Relaxed point defects in Na4AlHfSi2PO12 (Cc)

Each is one defect in a periodic cell, named by the atoms that it adds and removes. Nearby atoms may have rearranged, and its site needn't be the most stable one. Unless it was free, the lattice is the bulk crystal's, which may come from another functional.

One Na vacancy (Al6Hf6Na23O72P6Si12, charge +1), relaxed in r2SCAN:
125
Lattice="0 9.1295 0 10.0964 0 7.2038 12.7543 4.5647 -7.3673" pbc="T T T"
O 12.208 9.65 -7.005
O 11.358 7.585 -5.911
Na 12.375 11.574 -5.699
Al 10.008 6.512 -5.206
O 14.836 8.58 -5.09
O 13.676 5.804 -5.02
O 8.759 10.574 -4.731
Na 15.034 12.609 -4.268
Na 7.467 8.05 -4.186
O 16.37 10.512 -4.013
O 8.753 5.968 -3.943
Si 7.447 5.014 -3.762
O 11.306 6.205 -3.757
Na 12.098 8.511 -3.781
Si 15.06 9.561 -3.818
Si 12.809 5.572 -3.684
Na 17.783 8.575 -3.742
O 13.752 10.537 -3.73
O 10.913 10.798 -3.663
O 12.689 3.94 -3.607
Na 10.174 4.037 -3.633
P 17.154 5.558 -3.614
O 17.247 13.172 -3.631
O 9.682 8.614 -3.453
P 9.53 10.117 -3.485
O 15.303 8.684 -2.473
O 6.051 10.818 -2.491
O 7.678 4.131 -2.42
O 16.38 6.019 -2.372
O 13.63 6.254 -2.446
Hf 12.466 11.427 -2.372
Hf 4.844 6.878 -2.336
O 8.788 10.608 -2.239
Na 17.436 11.416 -2.083
Na 9.833 6.837 -2.006
Al 15.046 7.128 -1.593
O 18.598 7.931 -1.587
Al 7.421 2.576 -1.548
O 10.999 3.353 -1.5
O 3.354 7.908 -1.489
O 4.702 5.131 -1.363
O 19.861 5.157 -1.399
O 12.251 9.655 -1.447
O 13.836 3.057 -1.127
O 6.183 7.733 -1.121
Na 20.141 10.176 -0.617
Na 12.49 5.661 -0.492
Na 4.877 10.215 -0.519
O 21.423 12.28 -0.469
O 6.173 3.153 -0.295
O 13.823 7.763 -0.321
Si 20.152 4.122 -0.188
Na 17.201 5.191 -0.15
O 16.36 7.443 -0.188
Si 17.861 8.101 -0.155
Si 12.502 8.704 -0.154
O 8.725 2.931 -0.11
Si 10.232 3.575 -0.091
Si 4.875 4.122 -0.1
O 1.118 7.437 -0.112
O 11.205 7.719 -0.059
Si 2.608 8.11 -0.064
Na 15.236 9.666 -0.06
Na 9.545 9.789 -0.074
O 16.001 12.07 -0.076
O 18.841 12.257 -0.13
O 0.745 2.967 0.04
O 3.547 3.183 -0.049
Na 7.597 5.089 0.024
O 10.107 5.208 0.02
O 8.327 7.443 -0.048
O 17.721 9.73 -0.011
O 2.554 0.602 0.092
P 14.598 3.591 0.094
O 14.73 5.099 0.078
Na 1.881 5.182 0.065
P 22.191 8.143 0.074
P 6.956 8.153 0.134
O 7.129 9.654 0.185
O 18.734 7.399 1.035
O 11.108 2.908 1.113
O 3.458 7.39 1.135
O 20.322 4.903 1.219
O 5.136 4.989 1.25
O 12.746 9.619 1.162
Hf 17.524 11.389 1.227
Hf 2.241 2.238 1.299
Hf 9.882 6.848 1.27
O 13.867 3.138 1.36
O 6.203 7.658 1.374
Na 14.894 6.841 1.595
Na 7.234 2.28 1.66
Al 12.481 2.04 2.061
Al 4.846 6.557 2.101
O 9.625 8.673 2.092
O 16.031 10.376 2.091
O 17.33 4.024 2.169
O 8.439 5.803 2.17
O 3.739 1.561 2.493
O 11.256 6.098 2.522
Na 9.888 3.472 3.074
O 11.215 1.4 3.264
Si 9.918 9.561 3.425
O 16.229 5.98 3.508
O 6.167 6.235 3.54
Na 6.958 8.513 3.544
Si 15.27 10.147 3.504
O 13.766 10.798 3.497
O 8.613 1.39 3.619
Na 14.593 3.921 3.578
Si 7.66 5.568 3.572
O 13.406 6.162 3.602
O 15.148 8.512 3.596
Na 12.626 8.612 3.618
O 5.827 1.598 3.675
O 7.53 3.935 3.659
O 12.123 4.01 3.678
P 12 5.519 3.739
O 10.236 8.555 4.643
O 8.545 6.217 4.788
Hf 7.345 2.311 4.97
O 11.257 5.934 5.012
Na 12.174 2.246 5.268
Al 9.939 7.153 5.683
O 8.671 3.203 6.165

One Na vacancy (Al6Hf6Na23O72P6Si12, atomic moments summing to 0.9 μB), loosely relaxed in r2SCAN:
125
Lattice="0 9.1295 0 10.0964 0 7.2038 12.7543 4.5647 -7.3673" pbc="T T T"
O 12.196 9.652 -7.013
O 11.357 7.583 -5.918
Na 12.381 11.587 -5.694
Al 10 6.513 -5.207
O 14.834 8.581 -5.09
O 13.639 5.812 -5.048
O 8.767 10.599 -4.739
Na 15.041 12.616 -4.253
Na 7.453 8.031 -4.197
O 16.368 10.518 -4.011
O 8.746 5.957 -3.95
Si 7.441 5.005 -3.772
O 11.296 6.205 -3.757
Na 12.1 8.506 -3.792
Si 15.06 9.567 -3.822
Si 12.802 5.573 -3.694
Na 17.783 8.596 -3.718
O 13.749 10.54 -3.734
O 10.917 10.78 -3.667
O 12.688 3.937 -3.618
Na 10.167 4.04 -3.627
P 17.147 5.562 -3.603
O 17.264 13.178 -3.588
O 9.665 8.61 -3.479
P 9.525 10.115 -3.495
O 13.632 6.243 -2.457
O 15.301 8.689 -2.476
O 6.041 10.818 -2.486
O 7.679 4.115 -2.436
O 16.383 6.034 -2.361
Hf 12.459 11.43 -2.378
Hf 4.835 6.871 -2.341
O 8.787 10.596 -2.246
Na 17.424 11.398 -2.083
Na 9.83 6.835 -2.017
Al 15.036 7.138 -1.598
O 18.602 7.925 -1.588
Al 7.411 2.571 -1.547
O 10.982 3.344 -1.518
O 3.347 7.894 -1.482
O 4.67 5.11 -1.387
O 19.864 5.149 -1.431
O 12.258 9.656 -1.448
O 13.812 3.086 -1.126
O 6.17 7.686 -1.098
Na 20.138 10.187 -0.623
Na 4.862 1.117 -0.518
Na 12.496 5.65 -0.514
O 21.412 12.279 -0.474
O 6.174 3.17 -0.291
O 13.819 7.753 -0.324
Si 20.139 4.127 -0.204
O 16.358 7.453 -0.188
Si 17.861 8.101 -0.156
Si 12.5 8.69 -0.162
O 8.725 2.921 -0.115
Si 10.23 3.566 -0.099
Si 4.869 4.123 -0.108
Na 17.18 5.202 -0.143
O 1.109 7.446 -0.105
O 11.196 7.71 -0.083
Si 2.604 8.119 -0.058
Na 9.535 9.79 -0.074
O 15.982 12.038 -0.087
O 18.827 12.265 -0.147
O 0.746 2.979 0.032
O 3.544 3.181 -0.036
Na 7.598 5.078 0.022
O 10.106 5.203 0.007
O 8.326 7.459 -0.042
Na 15.232 9.637 -0.028
O 17.738 9.733 -0.016
O 2.549 0.612 0.072
P 14.589 3.578 0.102
O 14.741 5.082 0.111
Na 1.88 5.181 0.058
P 22.188 8.144 0.069
P 6.945 8.15 0.142
O 7.105 9.654 0.164
O 18.729 7.397 1.034
O 11.116 2.909 1.099
O 3.452 7.414 1.15
O 20.315 4.911 1.198
O 5.129 5.016 1.225
O 12.736 9.597 1.16
Hf 17.515 11.381 1.219
Hf 2.228 2.234 1.298
Hf 9.883 6.84 1.255
O 13.864 3.109 1.364
O 6.206 7.675 1.395
Na 7.235 2.282 1.647
Na 14.886 6.843 1.591
Al 12.471 2.014 2.051
Al 4.839 6.561 2.101
O 9.65 8.66 2.094
O 16.037 10.359 2.096
O 17.315 4.025 2.151
O 8.425 5.808 2.154
O 3.7 1.517 2.502
O 11.229 6.065 2.524
Na 9.907 3.464 3.048
O 11.208 1.409 3.265
Si 9.92 9.565 3.422
O 16.219 5.967 3.507
O 6.164 6.229 3.546
Si 15.271 10.139 3.512
O 13.763 10.776 3.489
O 8.597 1.378 3.596
Na 14.574 3.893 3.598
Si 7.659 5.572 3.563
O 13.389 6.187 3.583
Na 6.95 8.509 3.59
O 15.158 8.501 3.605
Na 12.623 8.625 3.631
O 5.81 1.627 3.655
O 7.547 3.938 3.653
O 12.131 4.02 3.718
P 11.994 5.526 3.746
O 10.232 8.576 4.655
O 8.544 6.23 4.775
Hf 7.343 2.319 4.952
O 11.258 5.96 5.017
Na 12.176 2.232 5.262
Al 9.937 7.166 5.677
O 8.673 3.193 6.157
